Relaxed surfaces of Mg2SO5 (C2/m)

Miller indices refer to the conventional cell with roughly a = 9.4 Å, b = 6.2 Å, c = 7.5 Å, beta = 120.2°. A slab's termination, or an adsorbate's site, needn't be the most stable one. Unless it was free, the lattice is the bulk crystal's, which may come from another functional.

A (001) slab (8 Mg, 20 O and 4 S atoms), relaxed in r2SCAN:
32
Lattice="5.7526 0 0 -2.2849 5.2794 0 0 0 27.7536" pbc="T T F"
O 5.44 0.205 7.145
S 5.186 0.372 8.536
O -0.579 1.835 8.938
O 1.553 5.082 8.938
Mg 0.972 3.14 9.236
O -1.819 4.973 9.395
O 2.318 2.256 10.238
Mg 2.305 0.358 10.512
Mg 4.054 3.022 10.512
O 0.049 3.747 10.851
O 4.211 1.012 11.734
Mg 1.358 2.886 11.963
O 0.856 0.878 12.099
O 3.002 4.145 12.099
S 5.285 0.307 12.476
O 0.829 3.234 13.842
O 5.086 0.438 13.911
S 0.63 3.365 15.277
O -0.694 2.794 15.654
O 0.628 4.806 15.654
Mg 4.557 0.786 15.791
O 1.703 2.66 16.02
O -2.171 5.205 16.903
Mg 1.861 0.65 17.242
Mg 3.61 3.314 17.242
O 3.597 1.416 17.516
O -0.304 3.978 18.359
Mg 4.942 0.532 18.517
O 0.741 1.837 18.816
O 2.076 3.869 18.816
S 0.729 3.3 19.217
O 0.475 3.467 20.609

A (100) slab (12 Mg, 30 O and 6 S atoms), relaxed in r2SCAN with the first 20 atoms held:
48
Lattice="6.3164 0 0 0 7.8504 0 0 0 26.3835" pbc="T T F"
O 1.203 4.369 11.085
O 5.113 4.369 11.085
O 1.203 0.753 11.229
O 5.113 0.753 11.229
Mg 3.158 1.282 11.738
S 0 0.843 12.102
O 3.158 3.068 12.442
O 0 2.151 12.804
O 0 7.596 13.057
Mg 1.579 3.841 13.192
Mg 4.737 3.841 13.192
O 3.158 0.087 13.327
O 3.158 5.532 13.58
O 0 4.615 13.942
S 3.158 6.84 14.281
Mg 0 6.401 14.645
O 1.955 6.93 15.154
O 4.361 6.93 15.154
O 1.955 3.314 15.299
O 4.361 3.314 15.299
O 1.942 6.164 7.188
O 4.374 6.164 7.188
Mg 0 6.549 7.738
S 3.158 6.264 8.019
O 0 0.46 8.354
O 3.158 7.613 8.695
O 3.158 5.217 9.05
Mg 1.541 1.199 9.178
Mg 4.776 1.199 9.178
O 0 5.268 9.21
O 0 2.889 9.587
O 3.158 2.085 9.812
S 0 4.228 10.22
Mg 3.158 3.874 10.536
Mg 0 3.809 15.848
S 3.158 3.455 16.163
O 0 5.598 16.571
O 3.158 4.793 16.796
O 3.158 2.415 17.174
Mg 1.618 6.483 17.205
Mg 4.699 6.483 17.205
O 0 2.466 17.333
O 0 0.07 17.688
O 3.158 7.223 18.029
S 0 1.419 18.365
Mg 3.158 1.134 18.645
O 1.216 1.519 19.195
O 5.1 1.519 19.195

A (201) slab (16 Mg, 40 O and 8 S atoms), relaxed in r2SCAN with the first 30 atoms held:
64
Lattice="6.3164 0 0 3.1582 11.1784 0 0 0 25.624" pbc="T T F"
O 1.955 5.654 10.68
O 4.361 5.654 10.68
Mg 6.316 6.332 10.961
O 6.316 8.252 10.966
O 6.316 10.96 11.129
S 3.158 1.256 11.306
Mg 4.737 9.245 11.383
Mg 7.895 9.245 11.383
S 3.158 6.056 11.46
O 3.158 7.53 11.637
Mg 6.316 0.979 11.805
O 3.158 10.238 11.8
O 1.955 1.658 12.086
O 4.361 1.658 12.086
O 3.158 5.381 12.748
O 6.316 5.798 12.876
O 5.113 9.521 13.538
O 7.519 9.521 13.538
O 6.316 0.94 13.824
Mg 3.158 10.199 13.819
O 6.316 3.649 13.987
Mg 1.579 1.933 14.241
Mg 4.737 1.933 14.241
S 6.316 5.122 14.164
S 6.316 9.923 14.318
O 3.158 0.218 14.495
O 3.158 2.927 14.658
Mg 3.158 4.846 14.663
O 5.113 5.525 14.944
O 7.519 5.525 14.944
O 3.158 9.076 7.063
O 1.214 1.947 7.848
O 5.102 1.947 7.848
O 3.158 4.362 8.074
Mg 3.158 2.502 8.158
O 3.158 7.04 8.401
S 3.158 8.535 8.384
S 6.316 2.337 8.589
Mg 1.635 5.363 8.583
Mg 4.682 5.363 8.583
O 6.316 3.844 8.731
O 6.316 6.422 8.831
Mg 6.316 8.313 9.017
O 4.378 8.985 9.17
O 8.255 8.985 9.17
O 6.316 1.733 9.929
O 3.158 1.928 10.026
O 6.316 9.25 15.598
O 3.158 9.446 15.695
O 1.22 2.193 16.454
O 5.097 2.193 16.454
Mg 3.158 2.865 16.607
O 3.158 4.756 16.793
O 3.158 7.335 16.893
Mg 4.793 5.815 17.041
Mg 7.84 5.815 17.041
S 3.158 8.841 17.035
S 6.316 2.643 17.24
O 6.316 4.138 17.223
Mg 6.316 8.676 17.466
O 6.316 6.817 17.55
O 4.373 9.232 17.776
O 8.26 9.232 17.776
O 6.316 2.102 18.561

A (101) slab (20 Mg, 50 O and 10 S atoms), relaxed in r2SCAN with the first 42 atoms held:
80
Lattice="6.3164 0 0 0 15.314 0 0 0 26.789" pbc="T T F"
Mg 0 0.774 11.18
O 1.955 1.493 11.329
O 4.361 1.493 11.329
O 3.158 5.274 11.285
O 0 5.708 11.332
O 1.203 9.489 11.288
O 5.113 9.489 11.288
Mg 1.579 13.148 11.308
Mg 4.737 13.148 11.308
Mg 3.158 10.208 11.437
O 0 14.202 11.533
O 0 11.51 11.878
S 0 10.029 11.979
S 0 5.285 12.724
O 0 3.804 12.825
O 0 1.112 13.17
Mg 3.158 5.106 13.266
Mg 1.579 2.166 13.395
Mg 4.737 2.166 13.395
O 1.203 5.825 13.415
O 5.113 5.825 13.415
O 0 9.607 13.371
O 3.158 10.04 13.418
O 1.955 13.821 13.374
O 4.361 13.821 13.374
Mg 0 14.54 13.523
O 3.158 3.22 13.619
O 3.158 0.528 13.964
S 3.158 14.361 14.065
S 3.158 9.617 14.81
O 3.158 8.136 14.911
O 3.158 5.444 15.256
Mg 0 9.438 15.352
O 1.203 2.839 15.46
O 5.113 2.839 15.46
Mg 1.579 6.498 15.481
Mg 4.737 6.498 15.481
O 1.955 10.157 15.501
O 4.361 10.157 15.501
O 3.158 13.939 15.457
O 0 14.372 15.504
Mg 3.158 3.558 15.609
O 0 12.163 7.114
S 0 11.871 8.511
O 0 10.408 8.804
O 0 7.707 8.975
O 3.158 1.268 9.219
O 1.944 5.292 9.196
O 4.372 5.292 9.196
Mg 3.158 11.765 9.174
O 1.219 12.464 9.201
O 5.097 12.464 9.201
Mg 1.525 8.773 9.315
Mg 4.791 8.773 9.315
O 3.158 9.861 9.339
Mg 0 5.892 9.394
S 3.158 5.761 9.893
O 3.158 7.276 9.865
S 3.158 0.929 10.606
O 3.158 14.756 10.824
O 3.158 12.074 11.108
O 0 7.572 15.681
O 0 4.89 15.965
S 0 3.403 16.183
O 0 12.37 16.924
S 0 13.885 16.897
O 0 9.786 17.45
Mg 3.158 13.754 17.395
Mg 1.633 10.873 17.474
Mg 4.683 10.873 17.474
O 0 3.064 17.57
O 1.939 7.182 17.588
O 4.377 7.182 17.588
Mg 0 7.881 17.616
O 1.214 14.354 17.593
O 5.102 14.354 17.593
O 3.158 11.939 17.814
O 3.158 9.238 17.985
S 3.158 7.775 18.278
O 3.158 7.483 19.675
